Relaxed structures from a DFT study of the gas-phase silylation RhCl(PF3)2 + Si2H6 → Rh(SiH3)(PF3)2 + SiH3Cl

They can include metastable forms and fragments. Learned potentials proposed many of the starting structures.

A free molecule (6 F, 3 H, 2 P, 1 Rh and 1 Si atoms, singlet), relaxed in ωB97X-D3(BJ):
13
pbc="F F F"
Rh 0.552 -0.88 0.308
F -2.332 -0.913 -1.038
P -0.961 -1.661 -1.044
F -1.508 -3.102 -0.746
F -0.814 -1.793 -2.598
F 1.807 1.517 2.267
P 0.691 0.443 2.026
F 0.722 -0.236 3.441
F -0.536 1.377 2.269
Si 0.541 0.996 -0.975
H -0.515 1.065 -2.021
H 0.484 2.288 -0.239
H 1.869 0.899 -1.652

The products' complex (1 Cl, 6 F, 6 H, 2 P, 1 Rh and 2 Si atoms, singlet), relaxed in ωB97X-D3(BJ):
18
pbc="F F F"
Rh -0.282 -0.382 0.36
Cl 2.664 0.424 -0.92
F -0.259 -2.986 -1.601
P -0.669 -1.484 -1.508
F -2.137 -1.628 -2.006
F 0.012 -0.987 -2.808
F 0.779 0.786 3.213
P 0.065 1.173 1.882
F 0.949 2.387 1.499
F -1.159 1.911 2.499
Si -1.573 1.359 -0.725
H -1.174 2.745 -0.364
H -1.573 1.298 -2.211
H -2.984 1.174 -0.275
Si 1.931 -1.021 0.385
H 2.699 -0.826 1.633
H 0.415 -1.631 1.186
H 2.295 -2.311 -0.239

The reactants' complex (1 Cl, 6 F, 6 H, 2 P, 1 Rh and 2 Si atoms, singlet), relaxed in ωB97X-D3(BJ):
18
pbc="F F F"
Rh -0.615 -0.12 0.71
Cl 0.164 0.823 2.69
F -0.746 3.06 0.404
P -1.632 1.797 0.521
F -2.582 2.231 1.66
F -2.58 2.055 -0.691
F -0.835 -2.275 -1.632
P -1.414 -0.93 -1.097
F -1.326 -0.099 -2.411
F -2.93 -1.284 -1.163
Si 2.15 0.299 -0.547
H 1.511 0.17 -1.881
H 3.621 0.147 -0.741
H 1.887 1.633 0.033
Si 1.509 -1.491 0.801
H 2.173 -1.572 2.117
H 1.676 -2.759 0.047
H -0.029 -1.684 1.181

The products' complex (1 Cl, 6 F, 6 H, 2 P, 1 Rh and 2 Si atoms, singlet), relaxed in ωB97X-D3(BJ):
18
pbc="F F F"
Rh -0.398 -0.272 0.349
Cl 2.541 -0.598 -1.139
F -0.147 1.947 2.724
P 0.622 0.827 1.963
F 1.14 0.038 3.204
F 1.929 1.585 1.615
F -0.535 -0.58 -2.876
P -1.288 -0.912 -1.563
F -1.521 -2.433 -1.817
F -2.714 -0.407 -1.931
Si -0.904 1.951 -0.473
H -2.233 2.318 0.099
H 0.062 3 -0.052
H -1.018 2.059 -1.953
Si 1.358 -1.745 0.13
H 1.137 -3.009 -0.605
H 2.204 -1.99 1.318
H -0.236 -1.778 1.009

The reactants' complex (1 Cl, 6 F, 6 H, 2 P, 1 Rh and 2 Si atoms, singlet), relaxed in ωB97X-D3(BJ):
18
pbc="F F F"
Rh -0.005 -0.614 0.45
Cl -0.017 -2.5 1.828
F 2.357 0.18 2.489
P 0.891 0.526 2.134
F 1 2.074 2.074
F 0.221 0.385 3.518
F -1.004 -1.339 -2.607
P -0.898 -1.869 -1.152
F -2.364 -2.315 -0.935
F -0.224 -3.229 -1.44
Si 1.287 0.518 -1.103
H 2.142 1.567 -0.49
H 2.164 -0.582 -1.603
H 0.618 1.124 -2.285
Si -1.279 1.22 -0.166
H -2.162 1.37 1.028
H -0.598 2.524 -0.383
H -2.129 0.959 -1.357

The reactants' complex (1 Cl, 6 F, 6 H, 2 P, 1 Rh and 2 Si atoms, singlet), relaxed in ωB97X-D3(BJ):
18
pbc="F F F"
Rh -0.556 -0.242 0.723
Cl 0.432 0.216 2.779
F -2.463 2.289 -0.003
P -1.463 1.712 1.047
F -0.513 2.927 1.165
F -2.319 1.909 2.319
F -1.103 -1.829 -1.989
P -1.554 -0.61 -1.129
F -1.533 0.482 -2.24
F -3.087 -0.884 -1.119
Si 2.106 0.316 -0.685
H 1.349 0.497 -1.949
H 3.543 0.148 -1.047
H 1.974 1.507 0.18
Si 1.476 -1.691 0.319
H 2.244 -2.073 1.521
H 1.501 -2.778 -0.692
H -0.034 -1.895 0.797
